Relaxed structures from a DFT study of an ordered monolayer of the phosphonic acid C10H6F17O3P (R-PO(OH)2 → RPO3H* + H*, R = 1H,1H,2H,2H-perfluorodecyl, H* on a surface anion) on bare monoclinic HfO2(001)

They can include metastable forms, forms that only their symmetry keeps from distorting, and reference structures, such as a clean host or a free molecule. Many lattices were held, and may come from another functional. Learned potentials proposed many of the starting structures, and made any amorphous part.

A slab (10 C, 17 F, 6 H, 8 Hf, 19 O and 1 P atoms), relaxed in rev-vdW-DF2 with the first 6 atoms held:
61
Lattice="5.0895 0 0 0 5.1842 0 0 0 48" pbc="T T F"
O 4.043 3.686 1
O 1.29 1.035 1.263
Hf 2.806 4.949 1.895
Hf 0.106 2.399 2.099
O 1.55 3.67 2.667
O 3.633 1.3 2.998
O 3.935 3.965 3.577
O 0.871 1.601 3.998
Hf 2.473 2.812 4.465
Hf 4.748 0.224 4.826
O 1.24 4.177 5.295
O 3.182 1.305 5.746
O 3.601 3.852 6.163
O 0.441 0.978 6.675
Hf 2.071 4.961 7.108
Hf 4.308 2.374 7.469
O 0.839 3.571 7.945
O 2.759 1.317 8.377
O 3.187 3.947 8.799
O 0.011 1.568 9.302
Hf 1.65 2.737 9.736
Hf 3.974 0.153 10.149
O 0.494 4.174 10.634
H 1.462 0.237 10.886
O 2.162 0.97 10.867
O 3.034 3.41 11.363
O 4.496 1.323 11.921
H 0.288 3.949 12.353
P 3.786 2.572 12.455
O 4.848 3.551 13.117
H 1.874 1.532 13.344
C 2.682 2.132 13.795
H 2.235 3.052 14.204
H 3.932 0.455 14.458
C 3.434 1.346 14.878
H 4.206 1.974 15.348
F 1.575 5.144 15.445
C 2.475 0.885 15.959
F 1.725 1.946 16.418
F 3.786 4.246 16.691
C 3.223 0.224 17.163
F 4.23 1.075 17.528
F 1.374 4.221 18.076
C 2.368 5.087 18.437
F 1.808 1.066 18.876
F 3.741 3.289 19.2
C 3.185 4.46 19.627
F 4.182 0.146 19.962
F 1.356 3.27 20.597
C 2.332 4.169 20.918
F 1.75 0.15 21.324
F 3.733 2.413 21.729
C 3.162 3.59 22.121
F 4.15 4.478 22.442
F 1.352 2.402 23.141
C 2.325 3.319 23.418
F 1.74 4.481 23.831
F 3.757 1.602 24.324
C 3.148 2.767 24.632
F 4.08 3.658 25.033
F 2.29 2.549 25.655

A slab (10 C, 17 F, 6 H, 8 Hf, 19 O and 1 P atoms), relaxed in rev-vdW-DF2 with the first 6 atoms held:
61
Lattice="5.0895 0 0 0 5.1842 0 0 0 48" pbc="T T F"
O 4.043 3.686 1
O 1.29 1.035 1.263
Hf 2.806 4.949 1.895
Hf 0.106 2.399 2.099
O 1.55 3.67 2.667
O 3.633 1.3 2.998
O 3.934 3.965 3.577
O 0.871 1.601 3.998
Hf 2.473 2.812 4.465
Hf 4.747 0.224 4.826
O 1.239 4.177 5.295
O 3.182 1.305 5.744
O 3.599 3.852 6.163
O 0.439 0.978 6.676
Hf 2.069 4.961 7.109
Hf 4.305 2.374 7.47
O 0.837 3.572 7.947
O 2.755 1.319 8.374
O 3.185 3.948 8.8
O 0.007 1.567 9.303
Hf 1.648 2.735 9.737
Hf 3.973 0.151 10.152
O 0.492 4.171 10.638
H 1.46 0.234 10.886
O 2.159 0.967 10.865
O 3.032 3.406 11.361
O 4.491 1.319 11.927
H 0.281 3.948 12.36
P 3.779 2.569 12.458
O 4.838 3.55 13.122
H 1.866 1.528 13.337
C 2.666 2.135 13.793
H 2.209 3.058 14.184
H 3.918 0.477 14.498
C 3.402 1.366 14.898
H 4.156 2.006 15.38
F 1.538 5.156 15.432
C 2.421 0.905 15.961
F 1.654 1.963 16.399
F 3.718 4.274 16.732
C 3.143 0.253 17.185
F 4.141 1.108 17.566
F 1.275 4.256 18.066
C 2.263 5.12 18.444
F 1.699 1.101 18.873
F 3.614 3.317 19.23
C 3.055 4.488 19.65
F 4.049 0.171 20.005
F 1.203 3.307 20.59
C 2.183 4.197 20.928
F 1.606 0.179 21.335
F 3.566 2.428 21.743
C 2.992 3.601 22.139
F 3.975 4.484 22.485
F 1.162 2.408 23.12
C 2.135 3.316 23.42
F 1.55 4.475 23.841
F 3.547 1.58 24.319
C 2.939 2.743 24.636
F 3.869 3.624 25.063
F 2.065 2.513 25.643

A slab (10 C, 17 F, 6 H, 8 Hf, 19 O and 1 P atoms), relaxed in rev-vdW-DF2 with the first 6 atoms held:
61
Lattice="5.0895 0 0 0 5.1842 0 0 0 48" pbc="T T F"
O 4.043 3.686 1
O 1.29 1.035 1.263
Hf 2.806 4.949 1.895
Hf 0.106 2.399 2.099
O 1.55 3.67 2.667
O 3.633 1.3 2.998
O 3.934 3.964 3.578
O 0.873 1.6 3.995
Hf 2.471 2.813 4.465
Hf 4.747 0.225 4.825
O 1.237 4.176 5.296
O 3.183 1.309 5.746
O 3.599 3.856 6.165
O 0.445 0.985 6.668
Hf 2.068 4.962 7.11
Hf 4.308 2.375 7.468
O 0.834 3.577 7.95
O 2.764 1.312 8.381
O 3.182 3.94 8.805
O 0.02 1.562 9.287
Hf 1.643 2.742 9.743
Hf 3.969 0.162 10.14
O 0.483 4.178 10.636
H 1.46 0.243 10.891
O 2.16 0.974 10.87
O 3.013 3.42 11.386
O 4.507 1.347 11.885
H 0.26 3.968 12.329
P 3.787 2.573 12.459
O 4.844 3.562 13.111
H 1.815 1.625 13.319
C 2.732 2.007 13.798
H 3.277 1.139 14.206
H 1.765 3.819 14.583
C 2.41 2.994 14.924
H 3.329 3.418 15.356
F 0.476 1.731 15.547
C 1.678 2.238 16.023
F 2.432 1.15 16.415
F 0.465 4.069 16.899
C 1.366 3.106 17.283
F 2.529 3.72 17.656
F 4.711 1.734 18.136
C 0.788 2.333 18.521
F 1.686 1.369 18.877
F 4.684 4.183 19.452
C 0.507 3.226 19.787
F 1.674 3.833 20.15
F 3.869 1.836 20.672
C 5.049 2.422 21.026
F 0.861 1.448 21.345
F 3.886 4.266 22.006
C 4.8 3.297 22.309
F 0.884 3.893 22.674
F 3.073 1.913 23.224
C 4.265 2.493 23.545
F 0.073 1.517 23.872
F 3.152 4.347 24.613
C 4.033 3.348 24.836
F 0.104 3.874 25.283
F 3.53 2.535 25.793

A slab (10 C, 17 F, 6 H, 8 Hf, 19 O and 1 P atoms), relaxed in rev-vdW-DF2 with the first 6 atoms held:
61
Lattice="5.0895 0 0 0 5.1842 0 0 0 48" pbc="T T F"
O 4.043 3.686 1
O 1.29 1.035 1.263
Hf 2.806 4.949 1.895
Hf 0.106 2.399 2.099
O 1.55 3.67 2.667
O 3.633 1.3 2.998
O 3.93 3.965 3.584
O 0.88 1.588 3.986
Hf 2.47 2.808 4.466
Hf 4.743 0.23 4.827
O 1.218 4.15 5.313
O 3.197 1.321 5.74
O 3.596 3.869 6.18
O 0.473 1.01 6.654
Hf 2.044 4.937 7.116
Hf 4.332 2.391 7.473
O 0.807 3.628 8.019
O 2.833 1.229 8.384
O 3.185 3.845 8.831
O 0.107 1.604 9.265
Hf 1.635 2.726 9.92
Hf 3.984 0.155 9.973
O 0.799 4.564 10.578
H 1.444 0.094 10.879
O 2.643 1.246 10.942
O 3.44 3.865 11.467
O 0.375 2.271 11.775
P 4.349 3.065 12.46
H 2.885 1.572 12.55
H 0.584 4.883 13.21
O 3.395 2.086 13.266
C 4.979 4.188 13.712
H 4.124 4.779 14.081
H 1.451 2.872 14.517
C 0.572 3.439 14.864
H 4.961 2.731 15.332
F 2.005 0.084 15.417
C 1.029 4.42 15.927
F 5.071 0.043 16.317
F 2.789 3.099 16.784
C 1.619 3.698 17.182
F 0.736 2.716 17.542
F 2.778 0.386 18.097
C 1.891 4.59 18.442
F 0.71 5.165 18.806
F 3.642 3.227 19.317
C 2.465 3.811 19.682
F 1.573 2.835 20.03
F 3.742 0.387 20.676
C 2.722 4.707 20.951
F 1.595 0.24 21.219
F 4.092 3.011 21.938
C 3.089 3.887 22.241
F 1.985 3.185 22.634
F 4.777 0.121 23.169
C 3.559 4.763 23.452
F 2.66 0.586 23.66
F 4.509 2.91 24.657
C 3.702 3.985 24.803
F 2.499 3.577 25.26
F 4.25 4.818 25.716

A slab (20 C, 34 F, 12 H, 24 Hf, 54 O and 2 P atoms), relaxed in rev-vdW-DF2 with the first 18 atoms held:
146
Lattice="-10.179 5.1842 0 -5.0895 -5.1842 0 0 0 48" pbc="T T F"
O -11.226 -1.498 1
O -6.136 -1.498 1
O -11.226 3.686 1
O -13.978 1.035 1.263
O -8.889 1.035 1.263
O -3.799 1.035 1.263
Hf -12.462 -0.235 1.895
Hf -7.373 -0.235 1.895
Hf -2.283 -0.235 1.895
Hf -4.983 -2.785 2.099
Hf -10.072 2.399 2.099
Hf -4.983 2.399 2.099
O -8.629 -1.515 2.667
O -3.539 -1.515 2.667
O -8.629 3.67 2.667
O -6.546 -3.885 2.998
O -11.635 1.299 2.998
O -6.546 1.299 2.998
O -11.318 -1.204 3.547
O -6.244 -1.233 3.58
O -11.324 3.967 3.561
O -4.209 -3.588 3.983
O -9.326 1.64 4.028
O -4.257 1.631 4.071
Hf -2.599 -2.38 4.442
Hf -7.681 2.809 4.444
Hf -7.71 -2.368 4.494
Hf -5.422 -4.962 4.821
Hf -10.512 0.219 4.812
Hf -5.45 0.181 4.86
O -8.876 -0.903 5.243
O -3.819 -1.009 5.269
O -8.91 4.182 5.278
O -12.064 1.316 5.723
O -7.005 -3.898 5.78
O -7.012 1.314 5.763
O -11.618 -1.34 6.084
O -1.449 -1.33 6.133
O -6.576 -1.361 6.172
O -4.609 -4.191 6.633
O -4.764 0.762 6.779
O -9.797 0.89 6.805
Hf -13.105 -0.145 7.031
Hf -3.02 -0.259 7.098
Hf -8.184 -0.321 7.18
Hf -5.898 2.334 7.399
Hf -5.848 -2.839 7.485
Hf -10.858 2.484 7.486
O -9.116 -2.063 7.581
O -4.17 -1.71 7.917
O -9.258 3.699 7.946
O -12.362 1.331 8.387
O -7.438 1.259 8.406
O -7.398 -3.969 8.484
O -11.957 -1.196 8.628
O -1.83 -1.274 8.719
O -6.847 -1.356 8.799
O -4.927 -3.67 9.256
O -5.235 1.763 9.382
O -9.205 -0.575 9.524
O -10.112 1.959 9.465
Hf -8.581 -2.471 9.648
Hf -3.425 -2.406 9.793
Hf -8.4 3.009 9.794
Hf -11.055 0.262 9.862
Hf -0.995 0.037 10.021
Hf -6.424 0.231 9.979
O -4.407 -0.525 10.27
O -9.515 4.366 10.694
O -12.588 1.277 10.943
O -7.038 -3.482 11.043
O -7.793 1.375 11.077
O -11.775 -1.414 11.159
H -4.086 -0.4 11.191
O -2.167 -1.214 11.301
H -13.201 0.742 11.488
H -8.544 0.834 11.465
O -6.695 -1.073 11.645
O -4.69 -2.735 11.734
O -9.437 -2.349 11.691
O -10.099 0.152 11.916
H -11.952 3.321 11.914
P -6.177 -2.496 11.963
P -10.514 -1.329 12.105
H -1.717 0.164 13.096
H -7.263 1.9 13.351
C -6.625 -2.915 13.655
H -7.686 -2.634 13.757
C -11.016 -1.612 13.805
C -6.424 -4.414 13.933
H -5.639 1.418 13.896
H -11.791 -0.856 14.024
C -6.446 2.153 14.045
H -5.359 -4.655 14.078
H -6.034 -2.293 14.344
F -2.519 -1.897 14.418
H -10.15 -1.39 14.448
F -8.332 0.177 14.932
F -3.456 0.624 14.977
C -2.11 0.336 15.158
C -1.986 -1.189 15.473
C -6.957 2.019 15.465
F -6.258 -0.231 15.619
F -10.831 3.7 15.56
F -8.07 2.819 15.661
C -7.36 0.562 15.825
F -3.79 -3.725 16.23
F -6.784 -4.161 16.278
F -5.994 2.435 16.358
F -11.777 1.384 16.538
F -8.416 -1.918 16.598
C -2.693 -1.668 16.783
F -3.976 -1.204 16.783
C -12.934 1.955 16.978
C -7.892 0.304 17.281
F -9.16 0.804 17.361
C -7.898 -1.222 17.658
F -2.029 -1.131 17.847
F -6.606 -1.607 17.852
F -12.907 -0.736 17.951
F -7.105 0.957 18.181
F -14.955 0.023 18.356
F -3.945 1.295 18.401
C -13.155 1.572 18.488
F -10.055 -1.363 18.641
C -13.645 0.109 18.729
C -8.742 -1.584 18.931
F -3.908 -2.762 19.01
F -11.97 1.735 19.146
C -8.585 -3.077 19.405
F -7.267 -3.346 19.632
F -9.13 2.615 19.654
F -8.367 -0.76 19.955
F -5.204 -0.386 20.136
C -13.516 -0.348 20.224
F -12.215 -0.654 20.479
C -9.295 3.586 20.584
C -4.274 1.753 20.72
F -5.551 2.23 20.659
F -10.601 3.915 20.655
F -3.158 -0.369 20.945
C -4.373 0.218 21.014
F -13.901 0.671 21.049
F -8.724 -2.845 21.772
F -8.904 3.108 21.785
F -4.869 0.049 22.259

A slab (20 C, 34 F, 12 H, 24 Hf, 54 O and 2 P atoms), relaxed in rev-vdW-DF2 with the first 18 atoms held:
146
Lattice="-10.179 5.1842 0 -5.0895 -5.1842 0 0 0 48" pbc="T T F"
O -11.226 -1.498 1
O -6.136 -1.498 1
O -11.226 3.686 1
O -13.978 1.035 1.263
O -8.889 1.035 1.263
O -3.799 1.035 1.263
Hf -12.462 -0.235 1.895
Hf -7.373 -0.235 1.895
Hf -2.283 -0.235 1.895
Hf -4.983 -2.785 2.099
Hf -10.072 2.399 2.099
Hf -4.983 2.399 2.099
O -8.629 -1.515 2.667
O -3.539 -1.515 2.667
O -8.629 3.67 2.667
O -6.546 -3.885 2.998
O -11.635 1.299 2.998
O -6.546 1.299 2.998
O -11.34 -1.211 3.575
O -6.234 -1.221 3.552
O -11.329 3.966 3.582
O -4.219 -3.585 4.009
O -9.326 1.618 4.015
O -4.22 1.604 3.999
Hf -7.691 -2.38 4.439
Hf -2.601 -2.387 4.474
Hf -7.707 2.813 4.468
Hf -5.409 -4.981 4.842
Hf -10.544 0.232 4.832
Hf -5.426 0.214 4.816
O -8.932 -0.983 5.235
O -3.825 -1.001 5.268
O -8.923 4.178 5.314
O -6.994 -3.896 5.743
O -7.005 1.292 5.743
O -12.111 1.29 5.774
O -6.569 -1.358 6.096
O -1.464 -1.363 6.18
O -11.664 -1.348 6.153
O -4.645 -4.225 6.711
O -4.662 0.942 6.675
O -9.77 0.959 6.709
Hf -8.129 -0.252 7.041
Hf -13.166 -0.215 7.141
Hf -2.991 -0.219 7.07
Hf -5.878 -2.81 7.441
Hf -5.892 2.353 7.46
Hf -10.905 2.39 7.573
O -9.332 -1.686 7.829
O -4.248 -1.607 7.89
O -9.296 3.585 7.976
O -7.393 -3.894 8.368
O -7.464 1.266 8.381
O -12.517 1.329 8.488
O -7.022 -1.27 8.649
O -12.008 -1.247 8.785
O -1.897 -1.191 8.804
O -5.127 1.577 9.319
O -5.115 -3.506 9.362
O -10.109 1.65 9.407
Hf -8.558 -2.467 9.668
Hf -3.462 -2.366 9.662
Hf -8.405 2.759 9.836
Hf -6.39 0.151 9.983
Hf -11.16 0.08 10.226
Hf -1.229 0.27 10.183
O -9.631 -1.028 10.516
O -4.585 -0.835 10.594
O -9.666 4.308 10.644
H -3.91 -0.056 10.784
O -2.962 1.056 10.843
O -7.54 1.331 10.998
O -7.071 -1.657 11.175
O -13.08 1.377 11.173
H -14.191 -0.432 11.319
O -2.015 -1.575 11.378
O -12.351 -1.256 11.392
O -5.738 -3.705 12.034
O -10.777 1.421 12
H -6.84 3.26 11.965
P -12.08 2.209 12.068
P -6.646 -2.53 12.405
H -3.302 1.516 12.622
H -5.066 -0.918 13.11
H -7.448 0.159 13.14
O -7.95 -2.982 13.186
C -5.937 -1.39 13.591
H -3.44 -2.369 13.751
C -12.599 2.405 13.774
H -11.06 3.995 13.829
C -6.98 -0.333 14.012
F -5.315 1.348 14.058
H -12.647 1.414 14.249
F -7.462 2.753 14.422
H -5.59 -1.962 14.465
C -11.628 3.352 14.522
H -7.777 -0.794 14.614
F -3.075 -0.122 14.669
C -6.279 0.72 14.833
H -10.9 2.78 15.118
C -2.233 -0.907 15.431
C -7.163 1.859 15.422
F -5.473 -4.592 15.482
F -5.634 0.126 15.904
F -8.343 1.332 15.878
F -11.582 -0.266 15.992
F -7.5 -3.045 16.056
F -10.222 -2.439 16.342
F -3.032 -1.634 16.288
C -1.345 0.037 16.297
C -6.464 2.613 16.61
F -8.378 4.023 16.75
C -12.114 -1.143 16.902
C -7.187 -3.967 17.014
F -10.897 4.439 17.223
F -5.212 -2.771 17.566
F -3.248 0.745 17.573
F -6.625 1.856 17.735
F -12.984 1.33 17.825
F -7.609 -1.211 17.911
F -10.773 1.482 17.987
C -6.358 -3.252 18.135
C -11.776 -0.648 18.356
C -11.892 0.905 18.522
F -10.502 -1.02 18.667
C -7.084 -2.055 18.846
F -5.334 -0.436 18.976
F -6.038 -4.168 19.094
F -12.641 -1.25 19.222
F -2.455 -1.57 19.404
F -8.102 -2.558 19.605
C -6.122 -1.217 19.769
C -12.048 1.372 20.007
F -10.55 3.256 20.029
F -7.922 0.321 20.162
C -11.837 2.904 20.236
F -13.308 1.069 20.429
F -5.319 -2.062 20.479
F -5.679 1.776 20.541
C -6.878 -0.299 20.789
F -11.142 0.704 20.782
C -5.987 0.814 21.436
F -1.987 -1.98 21.511
F -7.365 -1.077 21.797
F -4.84 0.283 21.919
F -6.672 1.378 22.455

A slab (10 C, 17 F, 6 H, 16 Hf, 35 O and 1 P atoms), relaxed in rev-vdW-DF2 with the first 12 atoms held:
85
Lattice="10.179 0 0 0 5.1842 0 0 0 48" pbc="T T F"
O 4.043 3.686 1
O 9.132 3.686 1
O 1.29 1.035 1.263
O 6.38 1.035 1.263
Hf 2.806 4.949 1.895
Hf 7.896 4.949 1.895
Hf 0.106 2.399 2.099
Hf 5.196 2.399 2.099
O 1.55 3.67 2.667
O 6.64 3.67 2.667
O 3.633 1.3 2.998
O 8.723 1.3 2.998
O 3.93 3.966 3.57
O 9.023 3.962 3.576
O 0.886 1.572 3.98
O 5.963 1.6 3.986
Hf 2.479 2.796 4.458
Hf 7.563 2.81 4.471
Hf 4.745 0.23 4.825
Hf 9.833 0.223 4.825
O 1.196 4.116 5.329
O 6.327 4.177 5.292
O 8.276 1.29 5.742
O 3.178 1.301 5.751
O 3.589 3.85 6.127
O 8.691 3.834 6.163
O 5.557 1.027 6.637
O 0.467 1.018 6.651
Hf 2.034 4.908 7.093
Hf 7.172 4.995 7.08
Hf 4.333 2.408 7.468
Hf 9.432 2.39 7.514
O 5.876 3.677 7.937
O 0.768 3.664 8.092
O 2.746 1.238 8.385
O 7.826 1.392 8.381
O 3.216 3.849 8.713
O 8.249 4.031 8.763
O 0.058 1.483 9.307
O 5.153 1.603 9.278
Hf 6.741 2.849 9.74
Hf 1.711 2.616 9.77
Hf 3.842 0.253 9.978
Hf 8.759 0.328 10.183
O 5.357 4.21 10.74
O 2.173 4.414 10.935
O 7.403 1.419 10.959
O 2.959 1.677 10.983
O 7.844 3.939 11.289
O 0.371 2.987 11.485
H 5.914 4.54 11.483
O 10.141 0.276 11.791
H 8.383 3.292 11.787
P 0.967 4.33 11.944
H 3.134 2.884 12.882
F 4.428 5.111 13.459
F 5.711 2.699 13.579
C 1.639 4.363 13.602
H 1.941 0.229 13.757
C 2.822 3.389 13.815
H 0.816 4.17 14.304
C 4.004 4.15 14.372
H 2.552 2.606 14.537
F 8.219 2.636 14.701
C 5.233 3.257 14.734
F 6.855 4.996 14.65
C 6.406 3.996 15.466
F 3.625 4.84 15.507
F 4.782 2.254 15.55
C 7.637 3.092 15.851
F 9.212 4.877 15.946
F 0.347 2.402 16.033
F 7.198 2.028 16.584
F 5.914 4.54 16.617
C 8.73 3.84 16.701
C 9.948 2.952 17.148
F 1.39 4.709 17.124
F 2.677 2.234 17.39
F 8.158 4.339 17.831
F 9.494 1.948 17.949
C 0.877 3.736 17.934
C 2.082 2.867 18.425
F 2.985 3.686 19.008
F 0.328 4.32 19.037
F 1.68 1.948 19.329

A slab (10 C, 17 F, 6 H, 16 Hf, 35 O and 1 P atoms), relaxed in rev-vdW-DF2 with the first 12 atoms held:
85
Lattice="5.0895 0 0 0 10.3684 0 0 0 48" pbc="T T F"
O 4.043 3.686 1
O 4.043 8.87 1
O 1.29 1.035 1.263
O 1.29 6.219 1.263
Hf 2.806 4.949 1.895
Hf 2.806 10.133 1.895
Hf 0.106 2.399 2.099
Hf 0.106 7.583 2.099
O 1.55 3.67 2.667
O 1.55 8.854 2.667
O 3.633 1.3 2.998
O 3.633 6.484 2.998
O 3.934 3.966 3.572
O 3.93 9.146 3.572
O 0.889 1.575 3.965
O 0.876 6.772 3.997
Hf 2.477 2.8 4.458
Hf 2.482 7.98 4.466
Hf 4.749 0.226 4.814
Hf 4.75 5.404 4.836
O 1.231 4.152 5.306
O 1.21 9.317 5.315
O 3.189 1.29 5.749
O 3.174 6.466 5.747
O 3.615 3.836 6.126
O 3.582 9.009 6.155
O 0.496 1.048 6.585
O 0.44 6.171 6.701
Hf 2.092 4.954 7.089
Hf 2.043 10.135 7.073
Hf 4.352 2.405 7.463
Hf 4.299 7.56 7.533
O 0.868 3.593 7.989
O 0.684 8.934 8.033
O 2.812 1.294 8.399
O 2.699 6.478 8.367
O 3.304 3.913 8.738
O 3.117 9.075 8.717
O 0.205 1.449 9.17
O 5.061 6.81 9.432
Hf 1.739 2.692 9.653
Hf 3.982 0.098 9.949
Hf 1.467 8.215 9.915
Hf 3.533 5.642 10.11
O 1.711 4.56 10.535
O 0.018 9.218 10.862
O 3.395 2.056 10.97
O 2.56 7.025 11.049
O 2.344 9.967 11.022
H 1.153 4.817 11.293
H 1.644 0.013 11.558
O 0.741 2.318 11.597
O 4.301 4.358 11.64
P 4.414 2.838 11.885
H 3.633 0.353 12.88
C 3.959 2.404 13.573
C 4.086 0.88 13.735
H 2.918 2.74 13.718
H 0.052 0.578 13.788
F 2.527 8.765 13.926
H 4.599 2.952 14.284
F 4.612 8.704 14.689
C 3.388 0.344 14.966
F 2.077 0.804 15.012
C 3.345 9.148 14.957
F 1.5 6.721 15.331
F 3.674 6.339 15.55
F 4.004 0.773 16.117
C 2.583 6.916 16.138
C 2.846 8.465 16.275
F 2.75 4.019 16.619
F 1.687 9.072 16.662
F 0.631 4.663 16.771
F 3.79 8.657 17.244
C 1.848 4.701 17.393
C 2.319 6.198 17.513
F 2.038 1.723 17.944
F 5.053 2.425 18.125
F 3.473 6.218 18.239
F 1.356 6.896 18.183
C 1.195 2.481 18.675
C 1.709 3.958 18.768
F 2.921 3.918 19.39
F 0.828 4.646 19.551
F 1.132 1.977 19.928

A slab (16 Hf and 32 O atoms), relaxed in rev-vdW-DF2 with the first 12 atoms held:
48
Lattice="5.0895 0 0 0 10.3684 0 0 0 48" pbc="T T F"
O 4.043 3.686 1
O 4.043 8.87 1
O 1.29 1.035 1.263
O 1.29 6.219 1.263
Hf 2.806 4.949 1.895
Hf 2.806 10.133 1.895
Hf 0.106 2.399 2.099
Hf 0.106 7.583 2.099
O 1.55 3.67 2.667
O 1.55 8.854 2.667
O 3.633 1.3 2.998
O 3.633 6.484 2.998
O 3.939 3.967 3.558
O 3.93 9.15 3.593
O 0.869 1.589 3.989
O 0.876 6.776 4.001
Hf 2.495 2.777 4.445
Hf 2.473 7.989 4.476
Hf 4.756 0.221 4.837
Hf 4.749 5.4 4.822
O 1.239 4.156 5.281
O 1.228 9.332 5.316
O 3.176 1.255 5.702
O 3.168 6.466 5.763
O 3.631 3.818 6.094
O 3.572 8.982 6.204
O 0.487 1.007 6.672
O 0.412 6.15 6.704
Hf 2.096 4.931 7.049
Hf 2.069 10.135 7.106
Hf 4.438 2.481 7.478
Hf 4.262 7.514 7.538
O 0.977 3.583 7.968
O 0.654 8.862 7.965
O 2.938 1.288 8.305
O 2.594 6.462 8.417
O 3.403 3.944 8.693
O 3.025 9.12 8.869
O 0.173 1.708 9.402
O 4.988 6.738 9.438
Hf 1.951 2.68 9.731
Hf 1.357 8.109 9.837
Hf 4.043 0.23 9.959
Hf 3.349 5.613 10.12
O 0.309 9.427 10.803
O 2.793 1.312 10.946
O 2.035 4.283 10.856
O 2.539 7.103 11.048
